Relaxed surfaces of SBi2 (P-3m1)

Miller indices refer to the conventional cell with roughly a = 4.2 Å, c = 34.4 Å. A slab's termination, or an adsorbate's site, needn't be the most stable one. Unless it was free, the lattice is the bulk crystal's, which may come from another functional.

A (0001) slab (12 Bi and 6 S atoms), relaxed in r2SCAN+rVV10:
18
Lattice="4.2454 0 0 -2.1227 3.6767 0 0 0 46.5711" pbc="T T F"
S 0 2.451 7.231
Bi 0 0 8.505
S 2.123 1.226 10.298
Bi 0 2.451 11.958
S 0 0 13.324
Bi 2.123 1.226 15.712
Bi 0 2.451 17.445
Bi 0 0 20.174
Bi 2.123 1.226 21.908
Bi 0 2.451 24.663
Bi 0 0 26.397
Bi 2.123 1.226 29.126
Bi 0 2.451 30.859
S 0 0 33.247
Bi 2.123 1.226 34.613
S 0 2.451 36.273
Bi 0 0 38.066
S 2.123 1.226 39.34

A (0001) slab (12 Bi and 6 S atoms), relaxed in r2SCAN+rVV10:
18
Lattice="4.2454 0 0 -2.1227 3.6767 0 0 0 46.4232" pbc="T T F"
Bi 0 2.451 7.183
Bi 0 0 8.913
Bi 2.123 1.226 11.679
Bi 0 2.451 13.406
S 0 0 15.807
Bi 2.123 1.226 17.17
S 0 2.451 18.837
Bi 0 0 20.625
S 2.123 1.226 21.903
S 0 2.451 24.521
Bi 0 0 25.798
S 2.123 1.226 27.587
Bi 0 2.451 29.253
S 0 0 30.616
Bi 2.123 1.226 33.017
Bi 0 2.451 34.744
Bi 0 0 37.51
Bi 2.123 1.226 39.24

A (0001) slab with S4 beyond the crystal's formula (16 Bi and 12 S atoms), relaxed in r2SCAN+rVV10:
28
Lattice="4.2454 0 0 -2.1227 3.6767 0 0 0 63.9732" pbc="T T F"
S 0 0 7.213
Bi 2.123 1.226 8.505
S 0 2.451 10.284
Bi 0 0 12.04
S 2.123 1.226 13.344
S 0 2.451 15.939
Bi 0 0 17.208
S 2.123 1.226 19.015
Bi 0 2.451 20.669
S 0 0 22.04
Bi 2.123 1.226 24.42
Bi 0 2.451 26.154
Bi 0 0 28.876
Bi 2.123 1.226 30.608
Bi 0 2.451 33.365
Bi 0 0 35.097
Bi 2.123 1.226 37.819
Bi 0 2.451 39.553
S 0 0 41.934
Bi 2.123 1.226 43.304
S 0 2.451 44.958
Bi 0 0 46.765
S 2.123 1.226 48.034
S 0 2.451 50.629
Bi 0 0 51.934
S 2.123 1.226 53.689
Bi 0 2.451 55.469
S 0 0 56.76

A (0001) slab with Bi8 beyond the crystal's formula (20 Bi and 6 S atoms), relaxed in r2SCAN+rVV10:
26
Lattice="4.2454 0 0 -2.1227 3.6767 0 0 0 64.325" pbc="T T F"
Bi 2.123 1.226 7.181
Bi 0 2.451 8.91
Bi 0 0 11.725
Bi 2.123 1.226 13.455
Bi 0 2.451 16.205
Bi 0 0 17.936
Bi 2.123 1.226 20.646
Bi 0 2.451 22.381
S 0 0 24.754
Bi 2.123 1.226 26.122
S 0 2.451 27.783
Bi 0 0 29.576
S 2.123 1.226 30.853
S 0 2.451 33.472
Bi 0 0 34.749
S 2.123 1.226 36.542
Bi 0 2.451 38.203
S 0 0 39.571
Bi 2.123 1.226 41.944
Bi 0 2.451 43.679
Bi 0 0 46.389
Bi 2.123 1.226 48.12
Bi 0 2.451 50.871
Bi 0 0 52.6
Bi 2.123 1.226 55.415
Bi 0 2.451 57.144
